Relaxed structures from a DFT study of CCN adsorbed on Rh(211)

They can include metastable forms and reference structures, such as a clean host or a free molecule. Learned potentials proposed many of the starting structures, and made any amorphous part.

A slab (C2NRh72), relaxed in rev-vdW-DF2 with the first 36 atoms held:
75
Lattice="10.4379 0 0 -2.0876 10.227 0 0 0 22.5" pbc="T T F"
Rh 9.394 0.852 6
Rh 7.307 2.557 6
Rh 5.219 4.261 6
Rh 3.131 5.966 6
Rh 1.044 7.67 6
Rh -1.044 9.375 6
Rh 3.479 0 6.778
Rh 1.392 1.704 6.778
Rh -0.696 3.409 6.778
Rh 7.654 5.114 6.778
Rh 5.567 6.818 6.778
Rh 3.479 8.523 6.778
Rh 5.915 0.852 7.556
Rh 3.827 2.557 7.556
Rh 1.74 4.261 7.556
Rh -0.348 5.966 7.556
Rh 8.002 7.67 7.556
Rh 5.915 9.375 7.556
Rh 0 0 8.334
Rh 8.35 1.704 8.334
Rh 6.263 3.409 8.334
Rh 4.175 5.114 8.334
Rh 2.088 6.818 8.334
Rh 0 8.523 8.334
Rh 2.436 0.852 9.112
Rh 0.348 2.557 9.112
Rh 8.698 4.261 9.112
Rh 6.611 5.966 9.112
Rh 4.523 7.67 9.112
Rh 2.436 9.375 9.112
Rh 6.959 0 9.89
Rh 4.871 1.704 9.89
Rh 2.783 3.409 9.89
Rh 0.696 5.114 9.89
Rh -1.392 6.818 9.89
Rh 6.959 8.523 9.89
Rh 9.381 0.843 10.635
Rh 7.288 2.545 10.643
Rh 3.125 5.962 10.649
Rh 1.036 7.66 10.647
Rh 5.207 4.255 10.651
Rh -1.053 9.357 10.651
Rh 1.384 1.691 11.391
Rh 9.73 3.38 11.407
Rh 7.63 5.089 11.399
Rh 5.546 6.798 11.395
Rh 3.455 8.508 11.407
Rh 1.361 10.212 11.436
Rh 5.924 0.839 12.203
Rh 3.816 2.548 12.187
Rh 1.75 4.258 12.17
Rh -0.34 5.959 12.169
Rh 7.994 7.658 12.173
Rh 5.907 9.369 12.184
Rh 8.315 1.74 12.974
Rh 6.242 3.397 13.029
Rh 4.176 5.12 13.045
Rh 2.096 6.825 13.048
Rh 0.009 8.488 13.014
Rh 8.34 10.208 12.971
Rh 8.679 4.265 13.694
Rh 6.598 5.961 13.694
Rh 4.502 7.653 13.689
Rh 2.439 9.372 13.713
Rh 0.322 2.621 13.776
Rh 2.42 0.822 13.86
Rh 4.84 1.663 14.427
Rh 2.801 3.432 14.429
Rh 0.664 5.108 14.415
Rh 9.021 6.765 14.41
Rh 6.991 0.046 14.512
Rh 6.962 8.416 14.502
C 0.605 0.9 14.741
C 9.887 0.249 15.133
N 6.661 10.179 15.597

A slab (C2NRh72), relaxed in rev-vdW-DF2 with the first 36 atoms held:
75
Lattice="10.4379 0 0 -2.0876 10.227 0 0 0 22.5" pbc="T T F"
Rh 9.394 0.852 6
Rh 7.307 2.557 6
Rh 5.219 4.261 6
Rh 3.131 5.966 6
Rh 1.044 7.67 6
Rh -1.044 9.375 6
Rh 3.479 0 6.778
Rh 1.392 1.704 6.778
Rh -0.696 3.409 6.778
Rh 7.654 5.114 6.778
Rh 5.567 6.818 6.778
Rh 3.479 8.523 6.778
Rh 5.915 0.852 7.556
Rh 3.827 2.557 7.556
Rh 1.74 4.261 7.556
Rh -0.348 5.966 7.556
Rh 8.002 7.67 7.556
Rh 5.915 9.375 7.556
Rh 0 0 8.334
Rh 8.35 1.704 8.334
Rh 6.263 3.409 8.334
Rh 4.175 5.114 8.334
Rh 2.088 6.818 8.334
Rh 0 8.523 8.334
Rh 2.436 0.852 9.112
Rh 0.348 2.557 9.112
Rh 8.698 4.261 9.112
Rh 6.611 5.966 9.112
Rh 4.523 7.67 9.112
Rh 2.436 9.375 9.112
Rh 6.959 0 9.89
Rh 4.871 1.704 9.89
Rh 2.783 3.409 9.89
Rh 0.696 5.114 9.89
Rh -1.392 6.818 9.89
Rh 6.959 8.523 9.89
Rh 9.387 0.832 10.642
Rh 7.297 2.545 10.645
Rh 5.201 4.25 10.642
Rh 1.044 7.671 10.636
Rh 3.117 5.953 10.65
Rh -1.053 9.358 10.65
Rh 1.376 1.681 11.396
Rh 9.722 3.388 11.406
Rh 7.638 5.09 11.406
Rh 5.547 6.798 11.396
Rh 3.463 8.502 11.399
Rh 1.375 10.207 11.399
Rh 5.901 0.835 12.184
Rh 3.848 2.549 12.192
Rh 1.744 4.26 12.177
Rh -0.349 5.965 12.174
Rh 8 7.674 12.177
Rh 5.903 9.394 12.191
Rh 10.434 0.001 13.023
Rh 4.177 5.11 13.023
Rh 2.085 6.812 13.03
Rh -0.005 8.519 13.03
Rh 8.375 1.678 13.064
Rh 6.232 3.428 13.064
Rh 2.426 0.833 13.686
Rh 0.392 2.544 13.706
Rh 6.589 6.006 13.706
Rh 4.507 7.658 13.686
Rh 2.393 9.322 13.693
Rh 8.729 4.298 13.823
Rh 2.762 3.364 14.417
Rh 0.694 5.077 14.412
Rh 9.011 6.809 14.412
Rh 6.918 8.493 14.417
Rh 4.772 1.63 14.531
C 7.563 2.87 14.499
Rh 4.819 10.117 14.531
C 6.865 2.015 15.319
N 6.238 1.251 16.088

A slab (C2NRh72), relaxed in rev-vdW-DF2 with the first 36 atoms held:
75
Lattice="10.4379 0 0 -2.0876 10.227 0 0 0 22.5" pbc="T T F"
Rh 9.394 0.852 6
Rh 7.307 2.557 6
Rh 5.219 4.261 6
Rh 3.131 5.966 6
Rh 1.044 7.67 6
Rh -1.044 9.375 6
Rh 3.479 0 6.778
Rh 1.392 1.704 6.778
Rh -0.696 3.409 6.778
Rh 7.654 5.114 6.778
Rh 5.567 6.818 6.778
Rh 3.479 8.523 6.778
Rh 5.915 0.852 7.556
Rh 3.827 2.557 7.556
Rh 1.74 4.261 7.556
Rh -0.348 5.966 7.556
Rh 8.002 7.67 7.556
Rh 5.915 9.375 7.556
Rh 0 0 8.334
Rh 8.35 1.704 8.334
Rh 6.263 3.409 8.334
Rh 4.175 5.114 8.334
Rh 2.088 6.818 8.334
Rh 0 8.523 8.334
Rh 2.436 0.852 9.112
Rh 0.348 2.557 9.112
Rh 8.698 4.261 9.112
Rh 6.611 5.966 9.112
Rh 4.523 7.67 9.112
Rh 2.436 9.375 9.112
Rh 6.959 0 9.89
Rh 4.871 1.704 9.89
Rh 2.783 3.409 9.89
Rh 0.696 5.114 9.89
Rh -1.392 6.818 9.89
Rh 6.959 8.523 9.89
Rh 7.294 2.548 10.645
Rh 5.213 4.257 10.649
Rh 3.128 5.959 10.649
Rh 1.038 7.656 10.645
Rh 9.38 0.839 10.656
Rh -1.054 9.358 10.656
Rh 1.381 1.692 11.39
Rh 9.729 3.375 11.412
Rh 7.638 5.09 11.4
Rh 5.55 6.797 11.395
Rh 3.46 8.501 11.4
Rh 1.361 10.208 11.412
Rh 5.911 0.849 12.171
Rh 3.82 2.564 12.174
Rh 1.748 4.255 12.174
Rh -0.35 5.961 12.171
Rh 7.996 7.668 12.194
Rh 5.914 9.368 12.194
Rh 8.314 1.72 13.012
Rh 6.255 3.41 13.035
Rh 4.176 5.114 13.043
Rh 2.09 6.81 13.035
Rh 0.023 8.49 13.012
Rh 8.331 10.203 13.032
Rh 8.683 4.251 13.701
Rh 6.598 5.95 13.7
Rh 4.51 7.655 13.7
Rh 2.428 9.357 13.701
Rh 2.487 0.836 13.795
Rh 0.322 2.604 13.795
Rh 4.861 1.67 14.415
Rh 2.801 3.431 14.431
Rh 0.664 5.097 14.415
Rh 9.028 6.761 14.414
Rh 4.819 10.198 14.414
Rh 6.894 8.443 14.502
C 0.741 0.908 14.723
C 0.026 0.032 15.496
N 7.709 9.441 16.093

A slab (C2NRh72), relaxed in rev-vdW-DF2 with the first 36 atoms held:
75
Lattice="10.4379 0 0 -2.0876 10.227 0 0 0 22.5" pbc="T T F"
Rh 9.394 0.852 6
Rh 7.307 2.557 6
Rh 5.219 4.261 6
Rh 3.131 5.966 6
Rh 1.044 7.67 6
Rh -1.044 9.375 6
Rh 3.479 0 6.778
Rh 1.392 1.704 6.778
Rh -0.696 3.409 6.778
Rh 7.654 5.114 6.778
Rh 5.567 6.818 6.778
Rh 3.479 8.523 6.778
Rh 5.915 0.852 7.556
Rh 3.827 2.557 7.556
Rh 1.74 4.261 7.556
Rh -0.348 5.966 7.556
Rh 8.002 7.67 7.556
Rh 5.915 9.375 7.556
Rh 0 0 8.334
Rh 8.35 1.704 8.334
Rh 6.263 3.409 8.334
Rh 4.175 5.114 8.334
Rh 2.088 6.818 8.334
Rh 0 8.523 8.334
Rh 2.436 0.852 9.112
Rh 0.348 2.557 9.112
Rh 8.698 4.261 9.112
Rh 6.611 5.966 9.112
Rh 4.523 7.67 9.112
Rh 2.436 9.375 9.112
Rh 6.959 0 9.89
Rh 4.871 1.704 9.89
Rh 2.783 3.409 9.89
Rh 0.696 5.114 9.89
Rh -1.392 6.818 9.89
Rh 6.959 8.523 9.89
Rh 3.123 5.956 10.641
Rh 9.383 0.839 10.65
Rh 7.295 2.542 10.652
Rh 5.207 4.251 10.651
Rh 1.036 7.656 10.651
Rh -1.056 9.361 10.652
Rh 1.369 1.677 11.4
Rh 9.719 3.381 11.4
Rh 7.636 5.091 11.393
Rh 5.54 6.795 11.414
Rh 3.462 8.492 11.414
Rh 1.374 10.204 11.393
Rh 1.725 4.243 12.15
Rh 5.914 0.853 12.176
Rh 3.82 2.553 12.178
Rh -0.35 5.957 12.178
Rh 8.003 7.669 12.176
Rh 5.901 9.358 12.19
Rh 0.001 0.001 13.034
Rh 8.351 1.706 13.034
Rh 6.247 3.41 13.025
Rh 4.174 5.12 13.049
Rh 2.095 6.818 13.049
Rh 0.004 8.507 13.025
Rh 2.419 0.82 13.687
Rh 0.33 2.535 13.701
Rh 8.671 4.238 13.687
Rh 6.643 5.953 13.695
Rh 2.417 9.404 13.695
Rh 4.563 7.719 13.817
Rh 6.936 0.026 14.42
Rh 4.817 1.674 14.415
Rh 2.753 3.376 14.442
Rh 0.669 5.077 14.442
Rh 9.028 6.759 14.415
Rh 6.989 8.506 14.42
C 2.706 5.445 14.611
C 3.45 6.356 15.366
N 4.119 7.176 15.943

A slab (C2NRh72), relaxed in rev-vdW-DF2 with the first 36 atoms held:
75
Lattice="10.4379 0 0 -2.0876 10.227 0 0 0 22.5" pbc="T T F"
Rh 9.394 0.852 6
Rh 7.307 2.557 6
Rh 5.219 4.261 6
Rh 3.131 5.966 6
Rh 1.044 7.67 6
Rh -1.044 9.375 6
Rh 3.479 0 6.778
Rh 1.392 1.704 6.778
Rh -0.696 3.409 6.778
Rh 7.654 5.114 6.778
Rh 5.567 6.818 6.778
Rh 3.479 8.523 6.778
Rh 5.915 0.852 7.556
Rh 3.827 2.557 7.556
Rh 1.74 4.261 7.556
Rh -0.348 5.966 7.556
Rh 8.002 7.67 7.556
Rh 5.915 9.375 7.556
Rh 0 0 8.334
Rh 8.35 1.704 8.334
Rh 6.263 3.409 8.334
Rh 4.175 5.114 8.334
Rh 2.088 6.818 8.334
Rh 0 8.523 8.334
Rh 2.436 0.852 9.112
Rh 0.348 2.557 9.112
Rh 8.698 4.261 9.112
Rh 6.611 5.966 9.112
Rh 4.523 7.67 9.112
Rh 2.436 9.375 9.112
Rh 6.959 0 9.89
Rh 4.871 1.704 9.89
Rh 2.783 3.409 9.89
Rh 0.696 5.114 9.89
Rh -1.392 6.818 9.89
Rh 6.959 8.523 9.89
Rh 7.307 2.542 10.644
Rh 5.208 4.252 10.631
Rh -1.05 9.368 10.648
Rh 9.386 0.841 10.652
Rh 3.125 5.947 10.656
Rh 1.033 7.656 10.654
Rh 1.365 1.684 11.406
Rh 9.712 3.394 11.435
Rh 7.648 5.097 11.397
Rh 5.553 6.785 11.423
Rh 3.458 8.497 11.395
Rh 1.368 10.2 11.399
Rh 3.801 2.541 12.149
Rh 5.906 0.833 12.169
Rh 1.737 4.256 12.186
Rh -0.355 5.948 12.19
Rh 8 7.675 12.172
Rh 5.912 9.377 12.172
Rh 0.007 0.012 13.042
Rh 8.341 1.686 13.018
Rh 6.255 3.38 12.963
Rh 2.088 6.802 13.037
Rh 0.002 8.524 13.034
Rh 4.182 5.122 13.083
Rh 2.418 0.839 13.708
Rh 0.325 2.557 13.709
Rh 4.511 7.691 13.7
Rh 2.415 9.339 13.686
Rh 6.642 6.029 13.783
Rh 8.67 4.242 13.86
Rh 4.832 1.664 14.437
Rh 0.689 5.071 14.425
Rh -1.35 6.859 14.419
Rh 6.933 8.552 14.413
Rh 4.817 10.191 14.415
Rh 2.776 3.385 14.472
C 4.815 3.738 14.647
C 6.094 4.243 14.901
N 7.233 4.607 15.366
